Relaxed structures: InAs/In0.1875Al0.8125Sb on AlAs0.25Sb0.75(001)

Each layer is strained to the substrate's lattice, and an alloy is one quasirandom cell.

Bulk In0.1875Al0.8125Sb, strained in its (001) plane (In0.1875Al0.8125Sb), relaxed in r2SCAN+rVV10:
{"group": "Pmm2", "cell": {"a": 8.542, "b": 8.542, "c": 12.832}, "sites": [["Al", "1b", 0, 0.5, 0.0623], ["Al", "1c", 0.5, 0, 0.0625], ["Al", "1c", 0.5, 0, 0.5627], ["Al", "1d", 0.5, 0.5, 0.0623], ["Al", "1d", 0.5, 0.5, 0.5626], ["Al", "4i", 0.2545, 0.2512, 0.8142], ["Al", "4i", 0.2556, 0.2522, 0.3108], ["In", "1a", 0, 0, 0.0628], ["In", "1a", 0, 0, 0.5626], ["In", "1b", 0, 0.5, 0.5628], ["Sb", "2e", 0.2596, 0, 0.6931], ["Sb", "2e", 0.2612, 0, 0.1918], ["Sb", "2f", 0.2514, 0.5, 0.1855], ["Sb", "2f", 0.2608, 0.5, 0.6918], ["Sb", "2g", 0, 0.2502, 0.4255], ["Sb", "2g", 0, 0.2595, 0.932], ["Sb", "2h", 0.5, 0.2499, 0.9406], ["Sb", "2h", 0.5, 0.2512, 0.4395]]}

A superlattice of the two layers (20 Al, 24 As, 28 In and 24 Sb atoms), relaxed in r2SCAN:
96
Lattice="8.5418 0 0 0 8.5418 0 0 0 37.6548" pbc="T T T"
In 0 0 0.716
In 4.271 0 0.721
In 0 4.271 0.724
In 4.271 4.271 0.761
As 2.134 0 2.261
As 6.408 0 2.261
As 2.126 4.271 2.278
As 6.416 4.271 2.278
In 2.132 2.132 3.812
In 6.41 2.132 3.812
In 2.132 6.41 3.812
In 6.41 6.41 3.812
As 4.271 2.135 5.347
As 4.271 6.407 5.347
As 0 2.134 5.354
As 0 6.408 5.354
In 0 0 6.893
In 4.271 0 6.888
In 0 4.271 6.892
In 4.271 4.271 6.888
As 2.136 0 8.427
As 6.406 0 8.427
As 2.136 4.271 8.431
As 6.406 4.271 8.431
In 2.134 2.133 9.968
In 6.407 2.133 9.968
In 2.134 6.409 9.968
In 6.407 6.409 9.968
As 0 2.132 11.51
As 4.271 2.125 11.502
As 0 6.41 11.51
As 4.271 6.416 11.502
In 0 4.271 13.044
In 4.271 4.271 13.019
In 0 0 13.057
In 4.271 0 13.058
As 2.134 0 14.603
As 6.408 0 14.603
As 2.15 4.271 14.564
As 6.392 4.271 14.564
In 2.149 2.153 16.121
In 6.393 2.153 16.121
In 2.149 6.389 16.121
In 6.393 6.389 16.121
As 0 2.231 17.647
As 0 6.31 17.647
As 4.271 2.137 17.702
As 4.271 6.405 17.702
Al 4.271 0 19.01
Al 0 4.271 19.048
Al 4.271 4.271 19.017
In 0 0 19.08
Sb 2.156 4.271 20.613
Sb 6.386 4.271 20.613
Sb 2.253 0 20.699
Sb 6.289 0 20.699
Al 2.19 2.157 22.22
Al 6.352 2.157 22.22
Al 2.19 6.385 22.22
Al 6.352 6.385 22.22
Sb 0 2.137 23.685
Sb 0 6.405 23.685
Sb 4.271 2.146 23.877
Sb 4.271 6.396 23.877
In 0 0 25.449
Al 4.271 0 25.455
In 0 4.271 25.453
Al 4.271 4.271 25.454
Sb 2.22 0 27.126
Sb 6.322 0 27.126
Sb 2.23 4.271 27.112
Sb 6.312 4.271 27.112
Al 2.179 2.145 28.682
Al 6.363 2.145 28.682
Al 2.179 6.397 28.682
Al 6.363 6.397 28.682
Sb 0 2.216 30.18
Sb 0 6.326 30.18
Sb 4.271 2.133 30.316
Sb 4.271 6.408 30.316
Al 0 4.271 31.845
In 0 0 31.857
Al 4.271 0 31.888
Al 4.271 4.271 31.883
Sb 2.126 4.271 33.443
Sb 6.416 4.271 33.443
Sb 2.212 0 33.533
Sb 6.33 0 33.533
Al 2.145 2.158 35.058
Al 6.397 2.158 35.057
Al 2.145 6.384 35.058
Al 6.397 6.384 35.058
Sb 0 2.139 36.598
Sb 4.271 2.158 36.621
Sb 0 6.403 36.598
Sb 4.271 6.384 36.621
